Relaxed structures: I4/mmm NbPd3(001) on Fd-3m HfW2(111)

5 cells of NbPd3(001) on 3 of HfW2(111), with [110] along [10-1]; the film is strained by +0.8% and −3.0% in the plane and +1.2% along its normal. The learned potential PET-MAD placed the film on the substrate, for up to three pairs of terminations. DFT then relaxed up to 6 Å on each side of the interface, with the rest of the substrate held and the rest of the film rigid, and the same atoms of each slab alone.

The interface (18 Hf, 15 Nb, 45 Pd and 36 W atoms), relaxed in r2SCAN+rVV10:
114
Lattice="5.3444 0 0 -2.6722 13.8852 0 0 0 38.4" pbc="T T F"
Hf 2.679 1.549 7.435
Hf 0.006 6.177 7.435
Hf 2.679 10.805 7.435
W 0.011 0.003 7.848
W 2.683 4.631 7.848
W 0.011 9.26 7.848
Hf 0.012 3.09 8.355
Hf 2.684 7.718 8.355
Hf 0.012 12.347 8.355
W 1.34 0.771 9.966
W 4.013 0.772 9.97
W 2.677 3.085 9.97
W 1.341 5.401 9.97
W 4.012 5.4 9.966
W 0.005 7.713 9.97
W -1.332 10.029 9.97
W 1.34 10.028 9.966
W 2.677 12.341 9.97
Hf 0.003 3.086 11.607
Hf 2.675 7.715 11.607
Hf 0.003 12.343 11.607
W 2.674 1.542 12.144
W 0.002 6.17 12.144
W 2.674 10.799 12.144
Hf 0 0 12.698
Hf 2.672 4.628 12.698
Hf 0 9.257 12.698
W 2.673 0 14.331
W 1.339 2.312 14.334
W 4.006 2.312 14.335
W 0 4.629 14.341
W -1.336 6.946 14.324
W 1.337 6.947 14.326
W 2.672 9.265 14.342
W -1.338 11.571 14.332
W 1.338 11.57 14.332
Hf 2.672 4.611 15.977
Hf -0.001 9.262 15.981
Hf -2.672 13.884 15.979
W 0 3.082 16.509
W 2.672 7.753 16.515
W 0 12.333 16.511
Hf -0.001 6.171 17.03
Hf 2.672 1.506 17.08
Hf 2.671 10.82 17.087
W 2.672 6.144 18.564
W -0.001 1.541 18.679
W 3.987 3.848 18.722
W 1.356 3.851 18.723
W -1.333 8.49 18.738
W 1.33 8.491 18.739
W -0.001 10.746 18.694
W -1.357 13.112 18.703
W 1.357 13.112 18.703
Pd -0.001 6.158 19.914
Nb 2.67 1.184 20.272
Nb 2.672 11.098 20.273
Pd -0.001 12.131 20.949
Pd -0.002 0.219 20.965
Nb -0.002 3.17 21.135
Pd 2.671 3.559 21.128
Pd 2.67 8.715 21.14
Nb -0.002 9.139 21.098
Nb 2.669 6.136 21.15
Pd 1.344 1.924 23.023
Pd 3.996 1.924 23.024
Pd -1.348 10.362 23.01
Pd 1.344 10.361 23.011
Pd 1.305 4.766 23.085
Pd 4.037 4.767 23.084
Pd -1.308 7.511 23.081
Pd 1.302 7.509 23.078
Pd -1.34 13.083 23.129
Pd 1.336 13.083 23.129
Nb -0.003 0.571 25.047
Pd 2.669 0.606 25.046
Nb 2.671 3.353 25.035
Nb 2.669 8.927 25.024
Nb -0.002 11.709 25.042
Pd 2.67 11.671 25.044
Pd -0.003 3.331 25.059
Nb -0.003 6.14 25.101
Pd 2.669 6.142 25.064
Pd -0.002 8.951 25.056
Pd 1.334 1.975 27.065
Pd 4.006 1.975 27.065
Pd 1.333 4.752 27.065
Pd 4.006 4.752 27.065
Pd -1.339 7.529 27.065
Pd 1.334 7.529 27.065
Pd -1.339 10.306 27.065
Pd 1.333 10.306 27.065
Pd -1.339 13.083 27.065
Pd 1.334 13.084 27.065
Pd -0.004 0.588 29.092
Nb 2.671 0.589 29.103
Nb -0.001 3.366 29.103
Pd 2.668 3.365 29.092
Pd -0.004 6.142 29.092
Nb 2.671 6.144 29.103
Nb -0.001 8.921 29.103
Pd 2.668 8.919 29.092
Pd -0.004 11.696 29.092
Nb 2.671 11.698 29.103
Pd 1.335 1.977 30.984
Pd 4.007 1.977 30.983
Pd 1.335 4.754 30.983
Pd 4.007 4.754 30.984
Pd -1.337 7.531 30.983
Pd 1.335 7.531 30.984
Pd -1.337 10.308 30.984
Pd 1.335 10.308 30.983
Pd -1.337 13.085 30.983
Pd 1.335 13.085 30.984

The strained slab of I4/mmm NbPd3(001) alone (15 Nb and 45 Pd atoms), relaxed in r2SCAN+rVV10:
60
Lattice="5.3444 0 0 -2.6722 13.8852 0 0 0 23.04" pbc="T T F"
Pd -0.01 0.6 6.542
Pd 2.663 3.377 6.542
Pd -0.01 6.154 6.542
Pd 2.663 8.931 6.542
Pd -0.01 11.708 6.542
Nb 2.665 0.598 6.565
Nb -0.007 3.375 6.565
Nb 2.665 6.152 6.565
Nb -0.007 8.929 6.565
Nb 2.665 11.706 6.565
Pd 1.328 1.988 8.548
Pd 4 1.988 8.546
Pd 1.328 4.765 8.546
Pd 4 4.765 8.548
Pd -1.344 7.542 8.546
Pd 1.328 7.542 8.548
Pd -1.344 10.319 8.548
Pd 1.328 10.319 8.546
Pd -1.344 13.096 8.546
Pd 1.328 13.096 8.548
Nb -0.008 0.599 10.591
Pd 2.664 0.599 10.569
Pd -0.008 3.376 10.569
Nb 2.664 3.376 10.591
Nb -0.008 6.153 10.591
Pd 2.664 6.153 10.569
Pd -0.008 8.93 10.569
Nb 2.664 8.93 10.591
Nb -0.008 11.707 10.591
Pd 2.664 11.707 10.569
Pd 1.328 1.987 12.582
Pd 4 1.986 12.582
Pd 1.328 4.764 12.582
Pd 4 4.764 12.582
Pd -1.345 7.541 12.582
Pd 1.328 7.541 12.582
Pd -1.344 10.318 12.582
Pd 1.328 10.318 12.582
Pd -1.345 13.095 12.582
Pd 1.328 13.095 12.582
Pd -0.01 0.6 14.609
Nb 2.665 0.601 14.621
Nb -0.007 3.378 14.621
Pd 2.663 3.377 14.609
Pd -0.01 6.154 14.609
Nb 2.665 6.155 14.621
Nb -0.007 8.932 14.621
Pd 2.663 8.931 14.609
Pd -0.01 11.708 14.609
Nb 2.665 11.709 14.621
Pd 1.329 1.988 16.501
Pd 4.002 1.989 16.501
Pd 1.33 4.766 16.501
Pd 4.001 4.766 16.501
Pd -1.343 7.543 16.501
Pd 1.329 7.543 16.501
Pd -1.343 10.319 16.501
Pd 1.329 10.32 16.501
Pd -1.343 13.097 16.501
Pd 1.329 13.097 16.501

The interface (18 Hf, 15 Nb, 45 Pd and 36 W atoms), relaxed in r2SCAN+rVV10:
114
Lattice="5.3444 0 0 -2.6722 13.8852 0 0 0 38.4" pbc="T T F"
W 1.317 0.75 7.612
W 4.035 0.751 7.614
W 2.672 3.108 7.614
W 1.363 5.379 7.614
W 3.989 5.378 7.612
W 0 7.736 7.614
W -1.309 10.008 7.614
W 1.317 10.006 7.612
W 2.672 12.365 7.614
Hf 0.002 3.085 9.093
Hf 2.674 7.713 9.093
Hf 0.002 12.341 9.093
W 2.674 1.541 9.72
W 0.002 6.17 9.72
W 2.674 10.798 9.72
Hf 0.001 -0.001 10.223
Hf 2.673 4.627 10.223
Hf 0.001 9.256 10.223
W 1.336 2.314 11.891
W 4.01 2.314 11.89
W 0 4.626 11.889
W -1.336 6.943 11.891
W 1.338 6.943 11.89
W 2.672 9.254 11.889
W -1.334 11.571 11.89
W 1.336 11.571 11.891
W 0 13.883 11.889
Hf 0 0 13.532
Hf 2.672 4.628 13.532
Hf 0 9.257 13.532
W 0 3.091 14.075
W 2.676 7.716 14.073
W -0.001 12.338 14.065
Hf 2.674 1.55 14.631
Hf 0 6.174 14.63
Hf 2.671 10.795 14.63
W 0.006 1.535 16.249
W -1.353 13.125 16.236
W 1.337 13.121 16.229
W 1.355 3.869 16.271
W 4.01 3.861 16.27
W 2.676 6.163 16.261
W -1.322 8.498 16.263
W 1.331 8.498 16.266
W 0.003 10.798 16.269
Hf 2.684 1.556 17.904
Hf 0.009 6.168 17.861
Hf 2.672 10.806 17.905
W 2.651 13.815 18.535
W 2.675 4.639 18.596
W 0.05 9.411 18.59
Hf -0.016 3.028 18.711
Hf 2.682 7.698 18.692
Hf 0.018 12.43 18.686
Pd 1.167 5.959 20.534
Pd 1.441 0.607 20.581
Pd 1.369 11.46 20.665
Nb 4.023 0.519 20.827
Nb 3.945 5.963 20.849
Pd -1.424 8.768 20.82
Pd 4.091 3.257 20.932
Nb -1.425 11.48 20.869
Nb 1.565 3.28 20.982
Nb 1.249 8.757 20.962
Pd -0.01 12.934 22.792
Pd 2.666 12.96 22.815
Pd 0.071 1.822 22.864
Pd 2.729 1.809 22.92
Pd 0.049 4.647 22.886
Pd 2.703 4.647 22.94
Pd -0.035 7.369 22.869
Pd 2.638 7.356 22.885
Pd -0.013 10.18 22.883
Pd 2.662 10.177 22.889
Nb 1.351 0.426 24.878
Pd 4.029 0.434 24.889
Pd 1.36 3.221 24.899
Nb 4.05 3.224 24.902
Nb 1.339 6.014 24.919
Pd 4.02 6.013 24.915
Nb -1.341 8.776 24.889
Pd 1.33 8.789 24.896
Pd -1.34 11.573 24.883
Nb 1.328 11.582 24.877
Pd 0.009 1.841 26.903
Pd 2.681 1.841 26.902
Pd 0.009 4.618 26.902
Pd 2.681 4.618 26.903
Pd 0.009 7.394 26.903
Pd 2.681 7.395 26.902
Pd 0.009 10.172 26.902
Pd 2.681 10.172 26.903
Pd 0.009 12.949 26.903
Pd 2.681 12.949 26.902
Pd 1.344 0.454 28.929
Nb 4.019 0.455 28.941
Nb 1.347 3.232 28.941
Pd 4.016 3.231 28.929
Pd 1.344 6.008 28.929
Nb 4.019 6.009 28.941
Pd -1.328 8.785 28.929
Nb 1.347 8.786 28.941
Nb -1.325 11.563 28.941
Pd 1.344 11.562 28.929
Pd 0.011 1.843 30.821
Pd 2.683 1.842 30.822
Pd 0.01 4.619 30.822
Pd 2.683 4.62 30.821
Pd 0.011 7.397 30.821
Pd 2.683 7.396 30.822
Pd 0.01 10.174 30.822
Pd 2.683 10.174 30.821
Pd 0.011 12.951 30.821
Pd 2.683 12.951 30.822

The interface (18 Hf, 15 Nb, 45 Pd and 36 W atoms), relaxed in r2SCAN+rVV10:
114
Lattice="5.3444 0 0 -2.6722 13.8852 0 0 0 38.4" pbc="T T F"
W 1.317 0.75 7.628
W 4.035 0.751 7.631
W 2.672 3.108 7.63
W 1.363 5.379 7.631
W 3.989 5.378 7.628
W 0 7.736 7.63
W -1.309 10.008 7.631
W 1.317 10.006 7.628
W 2.672 12.365 7.63
Hf 0.002 3.085 9.109
Hf 2.674 7.713 9.109
Hf 0.002 12.341 9.109
W 2.674 1.541 9.736
W 0.002 6.17 9.736
W 2.674 10.798 9.736
Hf 0.001 -0.001 10.24
Hf 2.673 4.627 10.24
Hf 0.001 9.256 10.24
W 1.336 2.314 11.908
W 4.01 2.314 11.907
W 0 4.626 11.905
W -1.336 6.943 11.908
W 1.338 6.943 11.907
W 2.672 9.254 11.905
W -1.334 11.571 11.907
W 1.336 11.571 11.908
W 0 13.883 11.905
Hf 0 0 13.548
Hf 2.672 4.628 13.548
Hf 0 9.257 13.548
W 0 3.084 14.096
W 2.672 7.706 14.09
W 0 12.352 14.093
Hf 2.672 1.538 14.647
Hf 2.673 10.809 14.634
Hf 0 6.166 14.656
W 0 10.786 16.247
W 0 1.536 16.287
W 1.339 3.854 16.275
W 4.004 3.853 16.276
W 2.672 6.167 16.287
W -1.33 8.477 16.257
W 1.328 8.478 16.258
W -1.34 13.119 16.3
W 1.339 13.119 16.299
Hf 2.672 10.819 17.814
Hf 2.672 1.511 17.859
Hf 0 6.175 17.989
W 2.672 4.554 18.486
W -0.001 9.184 18.497
W -0.001 0.067 18.582
Hf 2.671 7.855 18.739
Hf -0.001 3.094 18.801
Hf -0.001 12.163 18.765
Pd 1.363 1.76 20.615
Pd 3.983 1.762 20.618
Pd -1.357 10.178 20.556
Pd 1.351 10.177 20.56
Pd 1.322 4.676 20.701
Pd 4.02 4.676 20.702
Pd -1.287 7.352 20.814
Pd 1.286 7.351 20.813
Pd -1.368 12.959 20.832
Pd 1.368 12.96 20.831
Pd 2.671 3.199 22.619
Pd 0.001 0.528 22.729
Nb -0.002 3.214 22.657
Nb 0 8.805 22.7
Pd 2.672 8.831 22.655
Pd -0.002 11.466 22.671
Nb 2.67 11.533 22.747
Nb 2.673 0.439 22.769
Pd -0.001 5.949 22.767
Nb 2.672 6.006 22.794
Pd 1.338 1.846 24.742
Pd 4.006 1.846 24.745
Pd 1.338 4.588 24.746
Pd 4.005 4.587 24.743
Pd -1.337 7.395 24.737
Pd 1.336 7.396 24.735
Pd -1.337 10.158 24.748
Pd 1.335 10.158 24.75
Pd -1.337 12.936 24.725
Pd 1.335 12.936 24.723
Nb -0.001 0.442 26.735
Nb 2.671 3.219 26.735
Nb -0.001 5.996 26.735
Nb 2.671 8.773 26.735
Nb -0.001 11.55 26.735
Pd 2.672 0.442 26.779
Pd 0 3.219 26.779
Pd 2.672 5.996 26.779
Pd 0 8.773 26.779
Pd 2.672 11.55 26.779
Pd 1.337 1.83 28.8
Pd 4.009 1.831 28.798
Pd 1.337 4.608 28.798
Pd 4.009 4.607 28.8
Pd -1.335 7.385 28.798
Pd 1.337 7.384 28.8
Pd -1.336 10.161 28.8
Pd 1.337 10.162 28.798
Pd -1.335 12.939 28.798
Pd 1.337 12.938 28.8
Pd -0.001 0.446 30.793
Nb 2.677 0.444 30.754
Nb 0.004 3.221 30.754
Pd 2.671 3.223 30.793
Pd -0.001 6 30.793
Nb 2.677 5.998 30.754
Nb 0.004 8.775 30.754
Pd 2.671 8.777 30.793
Pd -0.001 11.554 30.793
Nb 2.677 11.552 30.754

The strained slab of I4/mmm NbPd3(001) alone (15 Nb and 45 Pd atoms), relaxed in r2SCAN+rVV10:
60
Lattice="5.3444 0 0 -2.6722 13.8852 0 0 0 23.04" pbc="T T F"
Pd 1.335 1.818 6.536
Pd 4.008 1.818 6.538
Pd 1.335 4.595 6.538
Pd 4.008 4.595 6.536
Pd -1.337 7.372 6.538
Pd 1.335 7.372 6.536
Pd -1.337 10.149 6.536
Pd 1.335 10.149 6.538
Pd -1.337 12.926 6.538
Pd 1.335 12.926 6.536
Pd -0.001 0.43 8.42
Nb 2.671 0.429 8.428
Nb -0.001 3.207 8.428
Pd 2.671 3.207 8.42
Pd -0.001 5.984 8.42
Nb 2.671 5.984 8.428
Nb -0.001 8.761 8.428
Pd 2.671 8.761 8.42
Pd -0.001 11.538 8.42
Nb 2.671 11.538 8.428
Pd 1.335 1.818 10.464
Pd 4.007 1.818 10.466
Pd 1.335 4.595 10.466
Pd 4.007 4.595 10.464
Pd -1.337 7.372 10.466
Pd 1.335 7.372 10.464
Pd -1.337 10.149 10.464
Pd 1.335 10.149 10.466
Pd -1.337 12.926 10.466
Pd 1.335 12.926 10.464
Nb -0.002 0.429 12.443
Nb 2.671 3.206 12.443
Nb -0.002 5.983 12.443
Nb 2.671 8.76 12.443
Nb -0.002 11.537 12.443
Pd 2.671 0.429 12.488
Pd -0.001 3.206 12.488
Pd 2.671 5.983 12.488
Pd -0.001 8.76 12.488
Pd 2.671 11.537 12.488
Pd 1.336 1.817 14.508
Pd 4.009 1.818 14.507
Pd 1.336 4.595 14.507
Pd 4.008 4.595 14.508
Pd -1.336 7.372 14.507
Pd 1.336 7.372 14.508
Pd -1.336 10.149 14.508
Pd 1.336 10.149 14.507
Pd -1.336 12.926 14.507
Pd 1.336 12.926 14.508
Pd -0.002 0.433 16.501
Nb 2.676 0.431 16.463
Nb 0.004 3.208 16.463
Pd 2.67 3.21 16.501
Pd -0.002 5.987 16.501
Nb 2.676 5.985 16.463
Nb 0.004 8.762 16.463
Pd 2.67 8.764 16.501
Pd -0.002 11.541 16.501
Nb 2.676 11.539 16.463
